Relaxed structures: amorphous Hf78Si17Zr5 oxide

A learned potential made each cell by melting and quenching, and DFT then relaxed it at 0 K.

A cell of the glass, with its volume free (Hf26O68Si6Zr2), relaxed in r2SCAN+rVV10:
102
Lattice="10.8659 0 0 0 10.8659 0 0 0 10.8659" pbc="T T T"
Hf 5.417 6.033 0.041
O 10.256 4.888 0.354
O 8.735 8.162 0.534
Hf 10.232 9.512 0.519
Hf 8.692 6.152 0.792
O 1.333 3.431 0.923
O 9.323 0.514 1.2
Hf 0.131 1.706 1.218
O 6.556 7.282 1.256
O 4.206 0.596 1.425
O 1.751 6.065 1.357
O 1.037 8.653 1.357
O 6.628 9.741 1.765
O 7.739 4.839 1.937
O 4.827 5.326 1.878
Zr 2.744 9.802 1.943
O 9.983 6.516 2.344
O 1.283 0.561 2.382
Hf 0.428 4.824 2.44
O 3.976 8.058 2.426
O 6.805 1.434 2.609
O 10.214 2.954 2.583
O 9.859 9.49 2.75
Hf 3.17 6.175 2.784
Hf 8.132 10.854 2.802
Hf 5.963 8.253 3.099
Hf 5.038 1.242 3.308
Hf 6.409 4.687 3.269
O 2.347 4.322 3.423
O 4.903 3.194 3.621
O 1.705 9.182 3.706
O 3.961 10.399 3.701
Hf 10.679 7.887 3.77
O 1.311 6.527 3.913
O 6.647 6.541 4.04
O 9.293 0.935 4.122
O 7.142 9.585 4.198
Zr 0.274 10.811 4.224
O 10.556 4.667 4.275
O 7.639 3.608 4.506
O 4.13 6.021 4.562
Hf 9.592 2.972 4.653
O 0.603 1.952 4.956
Hf 3.558 4.086 5.019
O 5.006 8.363 5.024
O 9.691 6.873 5.243
O 5.904 0.975 5.261
Hf 3.116 9.245 5.31
O 10.582 9.327 5.345
O 3.249 2.219 5.647
O 1.937 0.022 5.689
Hf 0.613 5.665 5.811
O 5.461 4.393 5.885
Si 1.819 1.618 5.991
Hf 5.664 6.501 6.038
Hf 6.633 2.643 6.121
O 1.926 7.914 6.105
Hf 6.275 9.866 6.066
O 8.574 2.215 6.429
O 10.458 4.005 6.548
O 2.406 4.957 6.525
O 7.044 8.009 6.571
Hf 8.815 7.112 7.075
O 4.465 9.669 7.101
O 7.333 5.55 7.342
O 1.195 1.969 7.433
O 10.838 6.637 7.434
O 7.516 10.647 7.397
O 4.447 6.832 7.573
Hf 0.727 8.504 7.672
O 9.479 8.934 7.694
O 5.841 2.51 7.906
Hf 9.933 2.643 7.866
O 10.025 0.568 8.242
O 2 9.989 8.22
Si 8.826 10.329 8.281
Hf 3.171 5.363 8.48
O 3.314 3.29 8.621
O 2.291 7.482 8.628
O 8.594 3.711 8.814
Hf 4.014 8.629 8.838
Si 7.913 5.159 8.86
Si 4.875 3.108 9.048
Hf 1.498 0.793 9.076
O 8.881 6.453 9.078
O 5.106 4.732 9.246
O 1.383 5.182 9.547
O 5.725 7.815 9.712
O 0.156 2.689 9.765
O 0.192 8.416 9.794
O 8.435 10.048 9.833
O 3.2 0.883 9.928
O 5.443 10.401 10.114
O 7.211 5.252 10.337
O 3.57 6.383 10.319
O 5.231 2.289 10.432
Si 0.628 4.114 10.464
O 0.59 0.182 10.713
Si 4.602 0.802 10.702
Hf 1.744 7.413 10.672
O 3.118 8.963 10.769
Hf 6.904 9.04 10.793

A cell of the glass, with its volume free (Hf27O68Si6Zr), relaxed in r2SCAN+rVV10:
102
Lattice="10.7784 0 0 0 10.7784 0 0 0 10.7784" pbc="T T T"
O 10.599 10.749 0.119
O 9.622 2.493 0.15
Si 6.502 5.92 0.276
O 1.814 9.336 0.312
O 3.651 0.422 0.35
O 1.164 4.387 0.408
O 4.868 5.674 0.453
O 6.872 0.441 0.707
O 5.972 8.772 0.818
Hf 3.893 9.08 0.93
O 0.206 7.441 1.161
O 1.495 1.411 1.322
Hf 0.269 3.138 1.525
O 8.772 9.879 1.497
O 7.249 6.552 1.586
O 5.182 2.087 1.71
Hf 4.67 4.002 1.77
Hf 8.922 7.84 1.764
O 2.961 7.628 1.922
Hf 0.312 10.36 2.053
Hf 3.364 1.239 2.374
Hf 6.699 10.028 2.4
O 9.692 4.123 2.476
O 4.592 10.216 2.495
O 3.164 3.335 2.865
O 5.804 4.895 3.038
O 2.122 10.334 2.991
O 10.027 0.781 3.14
Hf 1.348 7.148 3.051
O 10.558 8.717 3.22
O 7.679 8.444 3.325
O 1.262 5.191 3.426
O 9.145 6.518 3.378
O 0.899 2.562 3.711
O 7.016 0.576 3.779
Hf 7.047 6.244 3.828
Hf 9.986 4.814 4.27
O 3.738 1.071 4.447
Si 10.46 1.691 4.393
O 2.456 7.942 4.446
Hf 3.504 9.712 4.508
O 5.457 9.202 4.616
O 9.243 2.712 4.713
Hf 2.225 3.894 4.761
O 7.978 4.778 4.938
Hf 9.446 8.233 4.966
O 0.132 6.783 5.052
O 5.603 6.299 5.394
O 4.432 3.841 5.47
Hf 6.585 10.582 5.487
O 7.882 7.206 5.604
O 0.098 0.929 5.767
O 0.419 3.985 5.82
O 2.863 5.678 5.753
O 8.428 9.94 5.855
O 6.407 1.914 6.025
Si 4.437 5.376 6.056
Hf 7.927 3.121 6.204
Hf 4.333 1.922 6.265
O 2.707 9.472 6.314
O 2.389 2.53 6.408
Zr 1.609 7.565 6.43
O 10.676 8.924 6.515
O 4.868 0.016 6.619
Hf 6.924 6.563 7.233
O 9.084 1.898 7.29
Hf 0.55 2.394 7.301
Hf 9.689 10.515 7.351
O 5.042 5.499 7.602
O 7.738 4.531 7.724
O 0.795 6.314 7.743
O 3.302 7.473 7.702
O 6.042 8.373 7.702
Hf 4.068 9.405 7.897
O 8.561 7.457 8.061
O 4.492 2.354 8.303
O 0.288 0.677 8.444
O 10.47 3.686 8.579
O 2.925 4.697 8.821
O 2.69 10.385 8.775
O 8.402 10.217 8.994
O 1.967 2.399 9.155
Si 3.388 3.182 9.168
Hf 4.066 6.441 9.249
O 5.551 10.539 9.228
Hf 0.879 5.141 9.306
Si 9.409 7.294 9.392
Hf 8.541 3.711 9.494
O 0.003 8.199 9.469
O 7.363 2.071 9.629
O 6.352 6.709 9.589
Hf 6.677 8.892 9.615
O 9.69 5.752 9.849
O 4.333 8.371 9.821
Hf 1.635 0.537 10.059
O 2.117 6.784 10.146
Hf 5.48 1.428 10.356
O 8.445 7.954 10.538
Hf 8.698 0.632 10.643
O 4.164 3.162 10.581
Si 1.105 7.937 10.648
O 7.212 4.511 10.751

A cell of the glass, with its volume free (Hf26O66Si5Zr2), relaxed in r2SCAN+rVV10:
99
Lattice="10.7094 0 0 0 10.7094 0 0 0 10.7094" pbc="T T T"
O 6.314 3.558 0.008
O 10.496 6.215 0.149
Hf 6.164 8.083 0.1
O 8.869 4.062 0.337
O 3.875 1.37 0.432
Hf 4.232 3.452 0.382
Hf 0.054 3.044 0.482
O 0.855 1.177 0.632
O 4.099 7.934 0.644
O 2.027 9.501 0.84
O 7.121 1.043 0.99
Hf 0.56 7.886 1.137
Hf 8.761 5.996 1.295
Hf 5.332 0.397 1.513
O 9.253 7.978 1.629
Hf 7.423 2.984 1.654
O 3.618 4.773 1.797
O 6.401 9.257 1.928
O 0.639 4.074 2.021
O 9.301 2.135 2.094
O 5.858 6.858 2.057
O 5.298 2.508 2.179
O 1.806 6.79 2.279
Hf 1.074 0.205 2.368
Hf 3.811 6.668 2.446
O 7.512 4.833 2.484
O 0.22 9.234 2.756
Si 6.147 8.127 3.063
Hf 1.95 4.575 3.39
O 9.366 6.279 3.378
O 2.587 0.096 3.519
O 5.066 0.161 3.516
O 4.649 8.262 3.729
Hf 9.273 8.364 3.686
O 7.229 2.644 3.803
O 0.359 1.314 3.921
O 2.817 2.881 4.022
Zr 9.021 1.635 4.129
O 7.321 7.847 4.094
Hf 5.213 2.073 4.214
O 3.421 5.823 4.249
O 8.432 10.276 4.222
Hf 8.15 4.976 4.408
Hf 3.725 9.756 4.833
O 9.49 3.562 4.873
O 1.084 5.127 5.148
O 2.328 8.144 5.054
Hf 1.858 1.563 5.271
O 10.311 8.653 5.404
O 6.405 0.828 5.588
O 3.819 1.036 5.604
O 5.234 3.11 5.915
O 6.764 5.382 5.867
O 9.26 5.97 5.907
Si 1.103 8.806 5.974
O 1.671 10.333 6.009
Hf 2.533 6.217 6.125
O 9.244 0.974 6.177
Hf 7.765 10.316 6.254
O 0.9 2.661 6.702
Hf 10.332 4.412 6.681
O 4.561 9.415 6.656
O 3.269 4.444 6.803
O 6.901 8.3 6.801
O 4.508 6.758 6.877
Zr 5.135 1.417 7.25
O 1.28 7.776 7.246
Hf 5.25 4.618 7.265
Hf 7.917 6.511 7.262
O 8.814 3.27 7.419
Si 5.29 8.147 7.352
O 1.222 5.359 7.814
O 6.548 0.162 7.951
Hf 9.986 1.603 8.023
O 9.276 7.866 8.133
O 6.157 2.882 8.212
O 3.304 1.773 8.322
O 8.983 10.401 8.318
O 6.743 5.425 8.436
O 9.378 5.441 8.426
Hf 2.276 3.614 8.484
O 0.812 0.57 8.65
Hf 0.244 6.791 8.917
O 5.498 7.965 8.931
O 0.202 3.233 9.101
Hf 7.847 3.87 9.182
O 4.081 4.356 9.215
Si 9.267 9.071 9.198
O 3.172 9.644 9.288
O 8.625 1.895 9.605
Hf 7.316 0.32 9.783
Hf 2.34 0.67 9.835
O 10.625 8.789 9.975
O 1.938 7.32 10.101
O 7.982 9.168 10.193
Si 2.91 8.571 10.435
O 5.609 10.157 10.444
O 2.203 3.219 10.511
O 7.48 6.603 10.685

A cell of the glass, with its volume free (Hf26O68Si6Zr2), relaxed in r2SCAN+rVV10:
102
Lattice="10.9826 0 0 0 10.9826 0 0 0 10.9826" pbc="T T T"
O 9.788 6.993 0.015
Hf 2.646 3.522 0.097
O 3.882 6.433 0.332
Hf 6.601 3.648 0.355
O 9.036 1.129 0.622
O 4.497 3.3 0.644
O 6.475 10.464 0.736
O 6.135 5.539 0.977
Si 6.103 8.885 0.989
O 10.046 9.271 1.002
O 3.187 9.468 0.97
O 1.473 4.792 1.096
O 7.483 8.076 1.289
Hf 10.756 0.005 1.464
O 6.45 2.237 1.825
O 2.515 2.421 1.957
Hf 7.593 0.587 2.15
O 5.182 8.388 2.188
Hf 4.6 6.232 2.251
Si 2.979 10.173 2.399
O 1.461 10.684 2.471
O 4.139 0.343 2.598
Zr 4.532 2.356 2.617
Si 1.296 5.337 2.609
O 0.016 1.968 2.712
O 10.837 6.003 2.92
O 2.534 6.387 2.961
O 9.331 10.936 3.001
O 4.766 4.452 3.126
Si 1.472 2.493 3.214
O 6.896 10.105 3.435
O 1.425 4.057 3.631
O 9.269 8.016 3.749
O 3.195 9.219 3.753
O 7.649 1.543 3.967
O 4.894 6.978 4.103
O 9.183 3.679 4.22
Si 10.275 6.842 4.191
Hf 9.649 1.773 4.258
Hf 5.347 9.002 4.255
O 2.011 1.601 4.444
O 4.92 2.501 4.609
Hf 8.633 9.651 4.663
Hf 2.754 7.388 4.944
O 0.644 7.534 4.852
Hf 5.291 4.582 5.171
O 4.752 10.808 5.332
O 10.294 10.853 5.269
O 6.933 8.547 5.43
O 3.476 5.551 5.485
O 7.02 5.603 5.478
O 9.604 6.048 5.47
Hf 2.741 0.176 5.611
Hf 6.264 1.192 5.606
O 6.9 3.204 6.035
O 4.23 8.403 6.021
Hf 8.759 4.138 6.064
O 1.765 9.573 6.1
O 7.925 0.143 6.189
O 9.974 2.312 6.211
O 9.316 8.609 6.426
Hf 7.816 7.098 6.565
O 1.507 4.245 6.859
O 2.012 7.078 6.941
Hf 0.325 8.23 6.881
Zr 9.781 0.442 7.129
O 4.816 4.334 7.18
O 2.197 1.168 7.301
O 5.502 1.486 7.423
Hf 3.016 5.395 7.466
O 8.555 5.519 7.73
Hf 4.813 8.624 7.852
O 6.304 7.235 7.958
O 8.353 3.002 8.064
Hf 6.305 3.096 8.07
O 0.181 9.858 8.207
Hf 1.239 3.007 8.291
O 6.043 10.071 8.279
O 10.508 7.233 8.528
O 10.893 1.466 8.647
O 3.942 6.956 8.822
O 8.714 0.408 8.878
Hf 1.759 0.082 9.016
O 3.208 9.604 8.963
O 2.594 4.329 9.224
O 10.691 3.908 9.338
Hf 9.524 5.597 9.456
O 5.821 4.387 9.587
Hf 9.196 2.304 9.748
Hf 7.097 10.756 9.698
O 2.151 1.89 9.966
O 6.866 1.925 9.953
Hf 5.623 6.317 9.955
O 8.394 9.041 9.984
O 7.646 6.543 10.061
Hf 10.67 8.803 10.113
O 1.29 7.765 10.449
Hf 3.123 8.145 10.52
O 5.493 8.417 10.522
O 0.677 10.631 10.627
O 8.505 4.018 10.707
Si 8.336 7.716 10.973

A cell of the glass, with its volume free (Hf26O66Si6Zr), relaxed in r2SCAN+rVV10:
99
Lattice="10.6716 0 0 0 10.6716 0 0 0 10.6716" pbc="T T T"
Hf 6.937 5.135 0.136
O 1.689 1.442 0.358
Hf 0.424 5.167 0.458
O 10.336 9.682 0.623
Hf 1.608 10.261 0.669
O 4.94 4.857 1.022
O 3.482 9.719 1.032
O 7.305 3.228 1.207
O 4.276 2.133 1.295
Hf 5.118 0.24 1.418
O 9.5 1.771 1.679
O 9.599 4.554 1.792
O 1.537 4.161 1.944
O 7.009 6.183 1.917
Hf 8.798 10.385 1.913
O 0.516 6.598 2.079
Hf 8.999 6.65 2.301
O 8.431 8.542 2.373
O 3.446 6.901 2.534
O 5.443 9.038 2.498
O 6.928 0.567 2.707
Hf 5.19 5.768 2.747
Hf 10.549 3.117 2.824
O 1.525 9.702 2.754
Hf 3.42 8.874 2.962
O 3.97 0.314 3.24
Hf 7.244 2.815 3.196
O 1.368 1.599 3.311
Hf 3.449 2.251 3.347
Hf 1.871 5.709 3.342
O 9.907 0.034 3.547
O 3.624 4.454 3.559
Si 0.801 0.112 3.756
O 5.373 2.523 3.898
O 6.506 4.603 3.956
O 9.007 3.162 4.123
O 8.788 6.082 4.17
Hf 6.043 9.786 4.302
O 0.703 4.413 4.381
O 5.124 6.357 4.768
O 1.941 7.317 4.824
O 4.232 8.893 4.803
O 6.943 8.198 5.171
O 9.728 8.379 5.291
O 1.266 10.432 5.287
O 3.22 2.375 5.393
Hf 7.223 6.18 5.395
Zr 4.702 4.052 5.488
O 5.249 0.542 5.569
O 7.614 10.522 5.655
O 10.434 1.903 5.928
Hf 10.314 3.883 6.005
Hf 3.838 7.298 5.984
O 7.375 2.318 6.232
O 3.204 5.33 6.341
Hf 0.571 7.854 6.3
Si 6.621 0.925 6.379
Si 0.522 0.635 6.504
O 6.165 4.962 6.638
Hf 8.381 8.865 6.626
O 0.226 5.963 6.786
O 8.738 4.527 7.019
Hf 3.779 1.257 7.11
O 5.053 2.842 7.105
O 7.968 6.942 7.177
O 10.277 10.164 7.186
O 1.686 1.117 7.51
O 5.101 7.434 7.461
O 0.989 3.691 7.603
O 2.293 7.668 7.593
O 3.508 9.933 7.583
O 6.008 0.475 7.833
Hf 6.974 3.555 7.825
Hf 2.04 5.355 8.117
O 9.923 8.07 8.158
Hf 9.323 6.072 8.508
O 7.927 9.779 8.514
Si 2.864 8.904 8.61
O 7.571 1.86 9
O 3.415 2.134 8.985
O 3.88 5.614 9.024
Si 4.848 6.938 8.991
Si 6.987 0.313 9.238
Hf 1.295 2.328 9.224
O 10.244 1.171 9.274
O 0.588 6.111 9.326
Hf 9.837 9.889 9.302
O 8.223 4.326 9.395
O 1.565 9.491 9.442
O 5.804 3.826 9.528
O 3.892 8.14 9.606
O 6.221 6.678 9.769
O 2.146 4.187 9.971
O 10.491 3.46 10.232
O 5.771 0.058 10.275
Hf 4.07 3.522 10.385
Hf 8.816 2.425 10.525
O 8.223 0.231 10.608
O 9.056 6.291 10.669

A cell of the glass, with its volume free (Hf26O66Si5Zr2), relaxed in r2SCAN+rVV10:
99
Lattice="10.6383 0 0 0 10.6383 0 0 0 10.6383" pbc="T T T"
Hf 8.626 3.177 0.319
Hf 1.455 6.691 0.315
O 7.498 10.466 0.334
O 2.045 10.556 0.289
Hf 3.906 3.408 0.357
O 6.594 2.445 0.507
Hf 6.723 8.493 0.638
Hf 3.574 9.251 0.741
Zr 0.666 1.317 0.868
O 8.072 6.842 0.944
O 5.012 7.54 0.912
O 1.925 3.025 1.242
O 9.313 1.686 1.506
O 5.093 4.599 1.517
O 9.66 9.457 1.752
O 10.352 4.295 1.905
O 10.607 6.992 1.854
O 2.646 7.766 1.889
O 7.843 4.159 1.972
O 4.366 2.203 2.085
O 2.102 5.444 2.056
Hf 8.177 0.162 2.19
Hf 4.067 6.172 2.197
Si 1.272 4.096 2.328
Hf 6.158 3.111 2.49
Hf 8.958 5.747 2.555
O 6.924 9.154 2.593
O 3.853 10.048 2.603
Si 10.235 8.343 2.745
O 0.868 0.989 2.846
O 6.62 1.194 2.989
O 4.751 7.609 3.561
O 0.843 8.839 3.634
O 8.99 7.671 3.667
Hf 4.678 0.801 3.809
O 7.137 6.011 3.842
O 1.528 3.804 3.931
Zr 2.836 8.518 3.881
O 4.085 5.135 4.028
Si 10.538 1.03 4.103
O 9.251 10.62 4.069
Hf 6.661 7.948 4.168
O 9.843 2.428 4.442
O 9.681 5.264 4.435
O 5.511 3.162 4.487
O 3.1 1.674 4.712
Hf 3.318 3.62 5.193
O 2.423 7.068 5.228
O 3.589 9.864 5.171
Hf 5.869 5.087 5.314
O 5.925 0.397 5.424
O 0.594 0.459 5.504
Hf 0.047 3.863 5.471
O 7.765 8.618 5.839
Hf 8.938 6.538 5.882
O 5.919 7.036 5.897
O 10.35 7.987 6.038
Hf 9.421 9.799 5.984
Hf 2.45 0.321 6.335
O 7.529 4.641 6.408
O 1.808 3.763 6.494
O 8.295 0.763 6.742
O 4.475 4.635 6.718
Si 6.63 0.749 6.821
Hf 1.441 7.243 6.83
O 10.556 5.558 6.855
O 3.673 1.753 7.138
O 10.196 2.986 7.331
O 1.933 9.14 7.366
O 6.214 2.087 7.676
O 8.426 6.899 7.73
Hf 6.373 7.939 7.729
O 10.171 10.087 7.79
O 6.315 10.218 7.975
O 2.137 5.891 8.155
O 4.482 7.681 8.218
Hf 6.83 4.03 8.282
O 1.776 0.884 8.393
Hf 9.707 1.348 8.429
O 6.206 5.946 8.395
Hf 0.78 4.244 8.477
Si 3.078 1.883 8.624
Hf 4.155 5.748 8.632
O 2.504 3.309 9.169
O 8.049 1.996 9.287
Hf 1.015 9.587 9.262
O 5.096 4.002 9.404
O 7.439 8.179 9.471
O 8.272 4.675 9.576
Hf 8.919 6.711 9.662
O 10.569 7.924 9.717
Hf 6.21 0.87 9.766
O 4.152 1.565 9.824
O 10.501 2.773 9.913
O 0.126 5.468 9.947
O 2.411 8.209 10.028
O 10.31 0.258 10.071
O 5.22 9.852 10.468
O 3.239 5.54 10.558
